Computed properties of FrCs3I4 (Cmmm)

This crystal was built from FrK3Cl4 (Cmmm; itself a constructed crystal) by replacing Cl by I, then replacing K by Cs.

The geometry is from r2SCAN (our DFT code, 500 eV cutoff) under symmetry constraints. Single-point runs followed with the hybrid HSE06 (VASP) and PBEsol+SOC (VASP). Values from PBEsol (our DFT code) follow a separate relaxation.

Computing times, on virtual CPUs of a shared AMD EPYC server
Method | k-points | One run
r2SCAN (our DFT code) | 3×3×5 | 70 s on 1 CPU
PBEsol (our DFT code) | 3×3×5 | 35 s on 1 CPU
PBEsol+SOC (VASP) | 3×3×5 | not given
r2SCAN+D3(BJ)-ATM (our DFT code) | 3×3×5 | 40 s on 1 CPU
TASK (VASP) | 3×3×5 | not given
HSE06 (VASP) | 2×2×3 | not given
DD-RSH-CAM (VASP) | 2×2×3 | not given
HSE06+BSE (VASP) | 3×3×5 | not given
One run is the wall time to compute the 8-atom cell from scratch, at fixed geometry with those k-points, plus any analysis of its bands, orbitals and charges, which differs between methods. One run of DD-RSH-CAM (VASP) leaves out the run for its permittivity. The time of a method with +BSE in its name includes its semilocal bands and screening, but not the run whose gap it borrows.

The formation energy's elemental references include the I2 molecule.

The crystal is orthorhombic (Cmmm). Its primitive cell in POSCAR format:
FrCs3I4
1.0
5.5397 -7.8275 0
5.5397 7.8275 0
0 0 5.5298
I Cs Fr
4 3 1
Direct
0.254 0.254 0.5
0.746 0.746 0.5
0.7481 0.2519 0
0.2519 0.7481 0
0.5 0.5 0
0 0.5 0.5
0.5 0 0.5
0 0 0

Fr has 6 I at 3.94 Å; Cs has 6 I at 3.88 to 3.91 Å.

Property | Method and value
Band gap (eV) | r2SCAN gives 4.37, HSE06 gives 4.77, PBEsol gives 3.80, PBEsol+SOC gives 3.36
Formation energy (eV/atom) | r2SCAN gives −1.881, PBEsol gives −1.684
Volume per atom (Å³) | r2SCAN gives 59.95, PBEsol gives 56.51
Bulk modulus (GPa) | PBEsol gives 10
Harmonic-mean electron mass (m_e) | r2SCAN gives 0.351, PBEsol gives 0.326
Mean electronic permittivity | r2SCAN gives 2.64, PBEsol gives 2.90

In r2SCAN the gap is direct; the valence edge is mainly I p. TASK in the program VASP disagrees on the band gap, giving 6.86 eV. The hybrid DD-RSH-CAM in the program VASP disagrees on the band gap, giving 6.50 eV. Excitons were added by the Bethe-Salpeter equation (HSE06+BSE, in VASP), on PBEsol bands moved rigidly to the gap of HSE06. The equation's k-mesh and limited bands can put its refractive index 5% off, or 10% near the absorption edge. HSE06's gap is often 1 to 3 eV too narrow in a wide-gap crystal, and about 1 eV in a thin film, which puts the excitons too low by as much, and an index up to 15% too high. In HSE06+BSE, the mean refractive index at 589 nm is 1.89.

At 0 K, r2SCAN finds a vibration that is very soft or unstable.